Relaxed point defects in Li5TaO5 (C2/m)

Each is one defect in a periodic cell, named by the atoms that it adds and removes. Nearby atoms may have rearranged, and its site needn't be the most stable one. Unless it was free, the lattice is the bulk crystal's, which may come from another functional.

Mo in place of one Ta atom (Li40MoO40Ta7, charge -1, atomic moments summing to 1.8 μB), loosely relaxed in r2SCAN:
88
Lattice="9.7086 0 0.0067 1.8551 7.9852 -5.4887 -1.8551 7.9852 5.4887" pbc="T T T"
Li 11.531 7.984 -5.449
Li 4.343 7.984 -4.651
O 9.693 7.984 -4.512
O 7.527 5.981 -3.692
O 2.689 7.983 -3.719
O 7.527 9.985 -3.692
Li 3.016 6.007 -3.512
Li 7.951 7.984 -3.501
Li 3.017 9.96 -3.512
Ta 10.636 4.02 -2.742
O 10.636 5.938 -2.743
Ta 5.783 5.994 -2.743
Mo 0.928 7.983 -2.748
O 5.783 7.984 -2.747
Ta 5.783 9.974 -2.742
O 10.636 10.028 -2.741
Ta 10.636 11.948 -2.741
Li 3.653 3.989 -1.983
Li 8.55 6.007 -1.978
Li 3.613 7.984 -1.988
Li 8.55 9.96 -1.978
Li 3.653 11.979 -1.983
O 8.888 3.971 -1.782
O 4.039 5.983 -1.798
O 8.877 7.984 -1.77
O 4.038 9.985 -1.798
O 8.888 11.997 -1.782
O 6.707 2 -0.994
O 1.869 3.97 -0.993
O 6.701 5.986 -0.992
O 1.872 7.983 -0.977
O 6.702 9.981 -0.992
O 1.87 11.998 -0.993
O 6.707 13.969 -0.994
Li 2.35 1.994 -0.854
Li 2.339 6 -0.861
Li 2.338 9.967 -0.861
Li 2.35 13.974 -0.854
Li 7.219 3.995 -0.839
Li 7.224 7.983 -0.838
Li 7.219 11.973 -0.839
Li 4.861 1.992 0.003
Li 0.001 3.991 -0.004
Li 4.851 5.991 -0.004
Li 0.034 7.984 -0.039
Li 4.85 9.976 -0.004
Li 0.001 11.976 -0.004
Li 4.86 13.975 0.003
Li 2.492 3.988 0.838
Li 2.494 7.984 0.836
Li 2.492 11.979 0.838
Li 7.372 1.982 0.861
Li 7.361 5.989 0.853
Li 7.361 9.979 0.853
Li 7.372 13.985 0.861
O 3.009 1.997 0.992
O 7.841 4.013 0.992
O 3.003 5.982 0.994
O 7.838 7.983 1.002
O 3.003 9.984 0.994
O 7.841 11.954 0.992
O 3.009 13.97 0.992
O 0.822 4.01 1.782
O 5.669 5.991 1.793
O 0.82 7.983 1.787
O 5.668 9.975 1.793
O 0.823 11.956 1.782
Li 6.057 3.994 1.983
Li 1.174 5.987 1.976
Li 6.051 7.984 1.982
Li 1.174 9.98 1.976
Li 6.057 11.973 1.983
O 3.928 3.991 2.745
O -0.926 6.001 2.742
Ta 3.93 5.986 2.744
O 3.927 7.983 2.745
Ta 8.78 7.984 2.746
O -0.925 9.967 2.741
Ta 3.929 9.981 2.743
O 3.928 11.976 2.745
Li 6.681 5.988 3.513
Li 1.805 7.984 3.507
Li 6.681 9.98 3.513
O 2.187 5.992 3.695
O 7.036 7.984 3.703
O 2.187 9.976 3.695
O 0.018 7.984 4.486
Li 5.361 7.984 4.652

Mo in place of one Ta atom (Li40MoO40Ta7, charge -3, atomic moments summing to 1.9 μB), loosely relaxed in r2SCAN:
88
Lattice="9.7086 0 0.0067 1.8551 7.9852 -5.4887 -1.8551 7.9852 5.4887" pbc="T T T"
Li 11.472 7.984 -5.413
Li 4.346 7.984 -4.66
O 9.664 7.984 -4.592
O 2.741 7.984 -3.773
O 7.55 5.972 -3.707
O 7.55 9.993 -3.707
Li 3.022 6.051 -3.505
Li 7.999 7.983 -3.498
Li 3.023 9.917 -3.506
Ta 10.636 4.037 -2.741
O 0.928 5.936 -2.749
Ta 5.784 5.995 -2.744
Mo 0.927 7.982 -2.747
O 5.783 7.983 -2.745
Ta 5.784 9.972 -2.744
O 10.636 10.033 -2.741
Ta 0.928 11.934 -2.747
Li 3.661 3.999 -1.976
Li 8.543 6.05 -1.984
Li 3.566 7.984 -1.991
Li 8.543 9.916 -1.984
Li 3.661 11.969 -1.976
O 8.884 3.972 -1.784
O 4.016 5.974 -1.782
O 4.017 9.994 -1.783
O 8.883 11.996 -1.784
O 8.824 7.983 -1.717
O 6.712 2.017 -0.997
O 1.854 3.966 -0.984
O 6.691 5.977 -0.98
O 6.692 9.991 -0.981
O 1.854 12.001 -0.983
O 6.712 13.951 -0.997
O 1.902 7.983 -0.897
Li 2.353 1.991 -0.848
Li 7.214 3.997 -0.847
Li 2.34 6.048 -0.85
Li 7.219 7.983 -0.829
Li 2.34 9.919 -0.85
Li 7.214 11.971 -0.847
Li 2.352 13.977 -0.848
Li 0.094 7.982 -0.076
Li 4.866 1.993 0.008
Li 0.001 3.992 -0.004
Li 4.845 5.989 -0.008
Li 4.845 9.978 -0.008
Li 0.001 11.976 -0.004
Li 4.865 13.974 0.008
Li 7.371 1.933 0.849
Li 2.497 3.985 0.846
Li 7.358 5.991 0.848
Li 7.358 9.975 0.847
Li 2.497 11.982 0.847
Li 7.371 14.034 0.85
Li 2.504 7.983 0.858
O 3.02 2.006 0.981
O 7.857 4.016 0.983
O 2.998 5.964 0.997
O 7.823 7.983 1.019
O 2.998 10.001 0.996
O 7.857 11.951 0.984
O 3.018 13.962 0.981
O 0.827 4.01 1.784
O 5.69 5.987 1.772
O 0.823 7.983 1.798
O 5.69 9.979 1.771
O 0.826 11.956 1.785
Li 6.05 3.983 1.976
Li 1.183 5.987 1.993
Li 6.042 7.983 1.977
Li 1.183 9.979 1.993
Li 6.05 11.983 1.976
O 3.928 3.987 2.745
O -0.926 5.999 2.742
Ta 3.928 5.979 2.744
Ta -0.926 7.982 2.74
O 3.928 7.984 2.745
O -0.926 9.969 2.74
Ta 3.928 9.988 2.743
O 3.927 11.98 2.744
Li 6.673 5.988 3.496
Li 1.813 7.984 3.512
Li 6.673 9.98 3.495
O 2.166 5.988 3.718
O 7.033 7.985 3.691
O 2.166 9.98 3.717
O 0.033 7.985 4.47
Li 5.351 7.984 4.631

Mo in place of one Ta atom (Li40MoO40Ta7, charge -2, atomic moments summing to 2.7 μB), loosely relaxed in r2SCAN:
88
Lattice="9.7086 0 0.0067 1.8551 7.9852 -5.4887 -1.8551 7.9852 5.4887" pbc="T T T"
Li 11.465 7.984 -5.411
Li 4.345 7.984 -4.676
O 9.642 7.984 -4.592
O 2.745 7.984 -3.781
O 7.529 5.971 -3.682
O 7.53 9.995 -3.683
Li 3.012 6.047 -3.528
Li 8.012 7.983 -3.484
Li 3.012 9.921 -3.528
Ta 0.93 4.029 -2.748
O 0.928 5.941 -2.749
Ta 5.781 5.997 -2.744
Mo 0.929 7.984 -2.748
O 5.783 7.984 -2.746
O 0.928 10.026 -2.747
Ta 5.782 9.97 -2.745
Ta 0.93 11.938 -2.748
Li 3.646 3.999 -1.989
Li 8.554 6.046 -1.961
Li 3.553 7.984 -2.005
Li 8.554 9.92 -1.961
Li 3.646 11.969 -1.99
O 8.886 3.973 -1.777
O 4.036 5.973 -1.806
O 4.036 9.995 -1.807
O 8.886 11.995 -1.777
O 8.821 7.983 -1.708
O 6.703 2.018 -0.999
O 1.871 3.967 -0.991
O 6.679 5.978 -0.981
O 6.68 9.99 -0.981
O 1.871 12 -0.992
O 6.702 13.951 -0.998
Li 2.349 1.99 -0.858
Li 2.336 6.041 -0.859
O 1.923 7.983 -0.897
Li 2.337 9.926 -0.859
Li 2.349 13.978 -0.858
Li 7.22 3.998 -0.834
Li 7.221 7.983 -0.813
Li 7.22 11.97 -0.834
Li 0.101 7.983 -0.078
Li 4.867 1.992 0.008
Li 0.001 3.991 -0.004
Li 4.843 5.99 -0.008
Li 4.843 9.977 -0.009
Li 0.001 11.976 -0.003
Li 4.867 13.975 0.009
Li 2.49 3.984 0.834
Li 2.49 11.983 0.834
Li 7.374 1.941 0.858
Li 7.361 5.992 0.858
Li 2.506 7.983 0.853
Li 7.362 9.975 0.858
Li 7.374 14.027 0.859
O 3.031 2.005 0.98
O 7.839 4.015 0.991
O 3.008 5.964 0.998
O 7.805 7.983 1.025
O 3.009 10.002 0.998
O 7.839 11.952 0.991
O 3.031 13.962 0.981
O 0.825 4.009 1.776
O 5.669 5.99 1.796
O 0.822 7.983 1.788
O 5.669 9.977 1.795
O 0.825 11.958 1.777
Li 6.064 3.984 1.989
Li 1.169 5.988 1.972
Li 6.054 7.984 1.992
Li 1.169 9.979 1.972
Li 6.064 11.983 1.989
O 3.928 3.991 2.745
O -0.927 6 2.742
Ta 3.927 5.975 2.744
Ta -0.926 7.984 2.741
O 3.928 7.984 2.744
O -0.927 9.967 2.74
Ta 3.927 9.992 2.744
O 3.928 11.976 2.745
Li 6.687 5.988 3.517
Li 1.801 7.984 3.497
Li 6.687 9.98 3.516
O 2.187 5.991 3.694
O 7.033 7.984 3.7
O 2.187 9.977 3.693
O 0.051 7.984 4.464
Li 5.35 7.984 4.635

Mo in place of one Ta atom (Li40MoO40Ta7, atomic moments summing to 0.9 μB), relaxed in r2SCAN:
88
Lattice="9.7086 0 0.0067 1.8551 7.9852 -5.4887 -1.8551 7.9852 5.4887" pbc="T T T"
Li 1.907 7.984 -5.485
Li 4.363 7.983 -4.649
O 9.737 7.984 -4.425
O 7.528 5.994 -3.691
O 2.68 7.983 -3.716
O 7.528 9.973 -3.691
Li 3.033 5.996 -3.521
Li 7.901 7.984 -3.467
Li 3.033 9.97 -3.521
Ta 0.929 4.009 -2.748
O 0.928 5.981 -2.748
Ta 5.783 5.985 -2.745
Mo 0.928 7.984 -2.748
O 5.783 7.984 -2.746
Ta 5.783 9.982 -2.745
O 10.636 9.988 -2.741
Ta 0.928 11.958 -2.748
Li 3.665 3.988 -1.987
Li 8.533 5.997 -1.969
Li 3.664 7.983 -2.022
Li 8.533 9.971 -1.969
Li 3.666 11.979 -1.987
O 8.893 3.982 -1.784
O 4.038 5.995 -1.799
O 8.886 7.984 -1.773
O 4.038 9.973 -1.798
O 8.893 11.987 -1.784
O 1.829 7.984 -1.064
O 6.713 1.979 -0.988
O 1.866 3.994 -1
O 6.706 5.984 -0.993
O 6.706 9.985 -0.993
O 1.866 11.973 -1
O 6.713 13.989 -0.989
Li 2.36 1.997 -0.852
Li 2.359 5.961 -0.862
Li 2.359 10.006 -0.862
Li 2.36 13.969 -0.852
Li 7.214 3.992 -0.843
Li 7.203 7.984 -0.839
Li 7.214 11.976 -0.843
Li 4.855 1.991 0.002
Li 0.001 3.991 -0.004
Li 4.857 5.991 -0.002
Li 9.659 7.984 -0.004
Li 4.856 9.976 -0.002
Li 0.001 11.976 -0.004
Li 4.854 13.976 0.002
Li 2.496 3.99 0.843
Li 2.496 7.984 0.844
Li 2.497 11.977 0.843
Li 7.352 2.021 0.862
Li 7.351 5.984 0.852
Li 7.35 9.982 0.852
Li 7.352 13.946 0.862
O 3.005 2 0.993
O 7.845 3.989 0.999
O 2.998 6.003 0.988
O 7.837 7.983 1.005
O 2.998 9.964 0.988
O 7.845 11.979 0.999
O 3.005 13.967 0.992
O 0.817 4 1.784
O 5.668 5.988 1.797
O 0.808 7.983 1.768
O 5.668 9.979 1.797
O 0.817 11.966 1.784
Li 6.045 3.994 1.987
Li 1.182 5.985 1.971
Li 6.046 7.983 1.986
Li 1.183 9.982 1.971
Li 6.045 11.973 1.987
O 3.928 3.994 2.745
O -0.926 5.987 2.741
Ta 3.928 5.988 2.744
Ta -0.927 7.982 2.741
O 3.928 7.984 2.744
O -0.926 9.978 2.741
Ta 3.928 9.979 2.745
O 3.928 11.973 2.744
Li 6.673 5.985 3.518
Li 1.809 7.984 3.503
Li 6.673 9.982 3.518
O 2.187 5.989 3.691
O 7.047 7.984 3.72
O 2.187 9.98 3.692
O 0.018 7.984 4.484
Li 5.359 7.984 4.644

Mo in place of one Ta atom (Li80MoO80Ta15, charge +1), loosely relaxed in r2SCAN:
176
Lattice="5.9983 0 10.9842 9.7086 7.9852 0.0067 -9.7086 7.9852 -0.0067" pbc="T T T"
Li 2.497 3.987 0.84
Li -2.364 5.987 0.833
Li 7.333 5.962 0.84
Li -7.184 7.985 0.834
Li 2.494 7.985 0.838
Li -2.365 9.981 0.832
Li 7.334 10.007 0.84
Li 2.498 11.982 0.839
O -1.857 3.967 1.001
O -6.725 5.999 1
O 2.993 5.987 1.001
O -1.858 7.985 0.998
O -6.725 9.971 0.999
O 2.993 9.983 1.001
O -1.858 12.003 1.001
O 7.886 7.986 1.064
O 0.81 3.97 1.797
O -4.04 5.984 1.791
O 5.671 6.005 1.796
O 0.812 7.985 1.794
O 10.474 7.986 1.833
O -4.04 9.985 1.791
O 5.671 9.965 1.795
O 0.811 12 1.797
Li 1.204 2.011 1.984
Li -3.671 3.988 1.971
Li 1.196 5.986 1.971
Li -3.662 7.985 1.97
Li 6.013 7.985 1.979
Li 1.197 9.981 1.971
Li -3.671 11.982 1.971
Li 1.205 13.958 1.983
Ta -0.927 4.008 2.744
O 3.927 3.992 2.748
Ta -5.777 5.988 2.742
O -0.927 5.974 2.744
Ta 3.922 5.988 2.747
O -5.784 7.985 2.737
Ta -0.927 7.978 2.744
Ta -5.778 9.982 2.742
O -0.927 9.992 2.744
Ta 3.923 9.982 2.746
Ta -0.927 11.96 2.744
O 3.927 11.977 2.748
O 8.781 6.05 2.751
O 3.93 7.985 2.751
Mo 8.781 7.98 2.751
O 8.78 9.922 2.751
Li 1.816 3.988 3.518
Li -3.05 5.986 3.517
Li 6.649 5.974 3.512
Li 1.807 7.984 3.518
Li 11.549 7.985 3.522
Li -3.052 9.981 3.517
Li 6.651 9.996 3.511
Li 1.816 11.982 3.517
O 2.183 1.98 3.7
O -2.664 3.97 3.691
O 2.186 5.984 3.697
O -2.667 7.984 3.694
O 7.088 7.985 3.668
O 2.186 9.985 3.698
O -2.665 11.999 3.691
O 2.183 13.99 3.699
O 9.676 7.986 4.438
O 4.861 1.997 4.494
O 0.003 3.966 4.486
O 4.871 5.999 4.489
O 0.003 7.985 4.49
O 4.87 9.971 4.489
O 0.003 12.003 4.487
O 4.861 13.972 4.494
Li -4.348 7.984 4.65
Li 0.52 2.022 4.655
Li 5.356 3.997 4.656
Li 0.51 5.986 4.655
Li 5.33 7.985 4.654
Li 0.511 9.981 4.656
Li 5.358 11.972 4.655
Li 0.521 13.948 4.655
Li 3.008 1.992 5.497
Li 7.847 4.003 5.505
Li 2.998 5.988 5.498
Li -1.854 7.984 5.494
Li 7.82 7.985 5.521
Li 2.998 9.982 5.498
Li 7.848 11.969 5.505
Li 3.008 13.978 5.497
Li 5.496 1.998 6.344
Li 0.641 3.99 6.344
Li 5.497 5.987 6.342
Li 0.641 7.985 6.342
Li 5.497 9.983 6.342
Li 0.641 11.98 6.345
Li 5.496 13.971 6.344
Li 10.364 7.986 6.377
O 1.141 1.978 6.483
O 5.997 3.993 6.489
O 1.14 5.984 6.488
O -3.715 7.985 6.489
O 6.01 7.985 6.473
O 1.139 9.986 6.488
O 5.997 11.978 6.489
O 1.141 13.992 6.482
O 3.813 1.996 7.287
O 8.667 3.994 7.289
O 3.812 5.99 7.283
O -1.043 7.985 7.29
O 8.667 7.985 7.273
O 3.812 9.981 7.284
O 8.667 11.976 7.289
O 3.813 13.974 7.287
Li 4.191 3.993 7.467
Li -0.665 5.987 7.469
Li 9.04 5.988 7.475
Li -5.519 7.985 7.464
Li 4.19 7.985 7.463
Li -0.665 9.983 7.469
Li 9.04 9.982 7.475
Li 4.191 11.977 7.467
Ta 2.072 1.997 8.236
O 6.926 1.995 8.241
O 2.072 3.988 8.236
Ta 6.926 3.993 8.24
O -2.783 5.989 8.235
Ta 2.072 5.989 8.236
O 6.927 5.989 8.238
Ta 11.781 5.988 8.243
Ta -2.783 7.985 8.232
O 2.072 7.985 8.236
Ta 6.927 7.985 8.24
O 11.78 7.985 8.243
Ta 2.072 9.98 8.236
O 6.926 9.981 8.238
O 2.072 11.982 8.236
Ta 6.927 11.978 8.239
Li 4.813 1.997 9.004
Li 9.662 3.992 9.012
Li 4.809 5.987 9.004
Li -0.047 7.985 9.01
Li 9.663 7.985 9.008
Li 4.809 9.983 9.004
Li 9.662 11.978 9.012
Li 4.813 13.973 9.004
O 5.185 3.991 9.19
O 0.332 5.99 9.189
O 10.04 5.989 9.192
O -4.523 7.985 9.2
O 5.187 7.985 9.182
O 0.332 9.98 9.189
O 10.04 9.981 9.192
O 5.185 11.979 9.19
O 7.855 3.992 9.99
O 3.004 5.984 9.985
O 12.712 6.006 9.997
O -1.866 7.985 9.999
O 7.858 7.985 9.983
O 3.004 9.986 9.984
O 12.712 9.963 9.996
O 7.855 11.977 9.99
Li 3.503 3.99 10.128
Li -1.353 5.987 10.13
Li 8.356 5.986 10.136
Li 3.503 7.984 10.13
Li 13.197 7.985 10.11
Li -1.353 9.983 10.13
Li 8.356 9.983 10.136
Li 3.503 11.979 10.127
Li 6.005 3.984 10.974
Li 1.146 5.988 10.974
Li 10.844 5.993 10.983
Li -3.676 7.986 10.952
Li 5.997 7.984 10.979
Li 1.146 9.982 10.974
Li 10.845 9.978 10.982
Li 6.005 11.988 10.974
